Computed properties of PbTiTeO6 (P312)

PbTiTeO6 was built from PbGeTeO6 (P312; itself a constructed crystal) by replacing Ge by Ti.

r2SCAN: meta-GGA DFT (our DFT code), gave the structure
HSE06: hybrid DFT (VASP), at the r2SCAN geometry
PBEsol: plane-wave DFT (our DFT code), relaxed for itself

Computing times, on virtual CPUs of a shared AMD EPYC server
Method | k-points | One run
r2SCAN (our DFT code) | 6×6×5 | 48 s on 1 CPU
PBEsol (our DFT code) | 6×6×5 | 25 s on 1 CPU
MGGAC (VASP) | 6×6×5 | not given
mBJ (VASP) | 6×6×5 | not given
DD-PBE0 (VASP) | 3×3×3 | not given
HSE06 (VASP) | 3×3×3 | not given
One run is the wall time to compute the 9-atom cell from scratch, at fixed geometry with those k-points, plus any analysis of its bands, orbitals and charges, which differs between methods. One run of DD-PBE0 (VASP) leaves out the run for its permittivity.

Spin-orbit coupling is left out of the properties listed below, though the crystal holds Pb and Te. A static permittivity above about 25 can be sensitive to the pseudopotential for Ti. Programs then differ by 10 to 40%, and two that agree can share an error.

Band gap (eV): r2SCAN gives 1.85, HSE06 gives 2.74, PBEsol gives 1.31
Formation energy (eV/atom): r2SCAN gives −1.931, PBEsol gives −1.819
Volume per atom (Å³): r2SCAN gives 14.08, PBEsol gives 13.99
Mean static permittivity: r2SCAN gives 27.0, PBEsol gives 27.5
Bulk modulus (GPa): PBEsol gives 101
Harmonic-mean electron mass (m_e): r2SCAN gives 0.797, PBEsol gives 0.640

In r2SCAN the gap is direct; the valence edge is mainly O p and Pb s. mBJ in the program VASP disagrees on the harmonic-mean electron mass, giving 1.159 m_e.

At 0 K, r2SCAN finds no imaginary vibration at the zone centre.

The crystal is trigonal (P312). Its primitive cell in POSCAR format:
PbTiTeO6
1.0
5.2205 0 0
-2.6103 4.5211 0
0 0 5.3672
O Ti Te Pb
6 1 1 1
Direct
0.9944 0.3816 0.7014
0.6184 0.6128 0.7014
0.3872 0.0056 0.7014
0.6184 0.0056 0.2986
0.3872 0.3816 0.2986
0.9944 0.6128 0.2986
0.3333 0.6667 0.5
0.6667 0.3333 0.5
0 0 0

Ti has 6 O at 1.97 Å; Te has 6 O at 1.93 Å; Pb has 6 O at 2.57 Å.